Relaxed surfaces of MgSiCo (P4/nmm)

Miller indices refer to the conventional cell with roughly a = 3.8 Å, c = 6.0 Å. A slab's termination, or an adsorbate's site, needn't be the most stable one. Unless it was free, the lattice is the bulk crystal's, which may come from another functional.

A (001) slab (4 Co, 4 Mg and 4 Si atoms), relaxed in RPBE:
12
Lattice="3.8434 0 0 0 3.8434 0 0 0 24.5483" pbc="T T F"
Mg 2.883 2.883 7.246
Si 0.961 0.961 7.91
Co 2.883 0.961 9.208
Co 0.961 2.883 9.208
Si 2.883 2.883 10.493
Mg 0.961 0.961 11.236
Mg 2.883 2.883 13.313
Si 0.961 0.961 14.055
Co 2.883 0.961 15.34
Co 0.961 2.883 15.34
Si 2.883 2.883 16.639
Mg 0.961 0.961 17.303

A (001) slab with H added as an adsorbate (8 Co, 1 H, 8 Mg and 8 Si atoms), relaxed in RPBE with the first 14 atoms held:
25
Lattice="3.8434 3.8434 0 -3.8434 3.8434 0 0 0 24.5483" pbc="T T F"
Mg -0.961 2.883 5.996
Mg 2.883 2.883 5.996
Si 0.961 0.961 6.66
Si 0.961 4.804 6.66
Co -0.961 0.961 7.958
Co -2.883 2.883 7.958
Co 0.961 2.883 7.958
Co -0.961 4.804 7.958
Si -0.961 2.883 9.243
Si 2.883 2.883 9.243
Mg 0.961 0.961 9.986
Mg 0.961 4.804 9.986
Mg -0.961 2.883 12.063
Mg 2.883 2.883 12.063
Si 0.961 0.961 12.783
Si 0.961 4.804 12.783
Co 0.976 2.883 14.092
Co -0.961 4.819 14.093
Co 2.882 4.789 14.093
Co 0.946 6.726 14.093
Si -0.96 2.883 15.365
Si 2.882 2.883 15.373
Mg 0.961 0.961 15.972
Mg 0.961 4.804 15.972
H 2.878 2.883 16.955

A (001) slab with H added as an adsorbate (8 Co, 1 H, 8 Mg and 8 Si atoms), relaxed in RPBE with the first 14 atoms held:
25
Lattice="3.8434 3.8434 0 -3.8434 3.8434 0 0 0 24.5483" pbc="T T F"
Mg -0.961 2.883 5.996
Mg 2.883 2.883 5.996
Si 0.961 0.961 6.66
Si 0.961 4.804 6.66
Co -0.961 0.961 7.958
Co -2.883 2.883 7.958
Co 0.961 2.883 7.958
Co -0.961 4.804 7.958
Si -0.961 2.883 9.243
Si 2.883 2.883 9.243
Mg 0.961 0.961 9.986
Mg 0.961 4.804 9.986
Mg -0.961 2.883 12.063
Mg 2.883 2.883 12.063
Si 0.961 0.961 12.792
Si 0.961 4.805 12.782
Co -0.954 0.961 14.079
Co -2.883 2.889 14.08
Co 0.961 2.876 14.078
Co -0.968 4.804 14.079
Si -0.96 2.883 15.308
Si 2.882 2.883 15.308
Mg 0.961 4.803 16.019
Mg -2.883 4.803 16.251
H 0.961 0.996 18.002

A (001) slab with CH3 added as an adsorbate (1 C, 8 Co, 3 H, 8 Mg and 8 Si atoms), relaxed in RPBE with the first 14 atoms held:
28
Lattice="3.8434 3.8434 0 -3.8434 3.8434 0 0 0 24.5483" pbc="T T F"
Mg -0.961 2.883 5.996
Mg 2.883 2.883 5.996
Si 0.961 0.961 6.66
Si 0.961 4.804 6.66
Co -0.961 0.961 7.958
Co -2.883 2.883 7.958
Co 0.961 2.883 7.958
Co -0.961 4.804 7.958
Si -0.961 2.883 9.243
Si 2.883 2.883 9.243
Mg 0.961 0.961 9.986
Mg 0.961 4.804 9.986
Mg -0.961 2.883 12.063
Mg 2.883 2.883 12.063
Si 0.961 0.961 12.794
Si 0.961 4.804 12.785
Co -0.952 0.961 14.079
Co -2.883 2.891 14.079
Co 0.961 2.874 14.079
Co -0.97 4.805 14.079
Si -0.961 2.883 15.312
Si 2.882 2.883 15.312
Mg 0.961 4.804 15.995
Mg -2.883 4.802 16.315
C -2.883 4.793 18.472
H 0.072 1.464 18.871
H -2.883 3.766 18.871
H -1.994 5.307 18.871

A (001) slab with CH3 added as an adsorbate (1 C, 8 Co, 3 H, 8 Mg and 8 Si atoms), relaxed in RPBE with the first 14 atoms held:
28
Lattice="3.8434 3.8434 0 -3.8434 3.8434 0 0 0 24.5483" pbc="T T F"
Mg -0.961 2.883 5.996
Mg 2.883 2.883 5.996
Si 0.961 0.961 6.66
Si 0.961 4.804 6.66
Co -0.961 0.961 7.958
Co -2.883 2.883 7.958
Co 0.961 2.883 7.958
Co -0.961 4.804 7.958
Si -0.961 2.883 9.243
Si 2.883 2.883 9.243
Mg 0.961 0.961 9.986
Mg 0.961 4.804 9.986
Mg -0.961 2.883 12.063
Mg 2.883 2.883 12.063
Si -2.88 4.805 12.79
Si 0.958 4.806 12.79
Co 0.981 2.885 14.109
Co -0.961 4.826 14.117
Co 2.882 4.786 14.104
Co 0.94 6.728 14.112
Si -0.96 2.881 15.389
Si 2.881 2.89 15.424
Mg 0.956 0.962 15.894
Mg 0.965 4.803 15.894
C 2.868 2.947 17.471
H 2.026 3.521 17.905
H -1.052 5.78 17.919
H -0.059 7.231 17.91
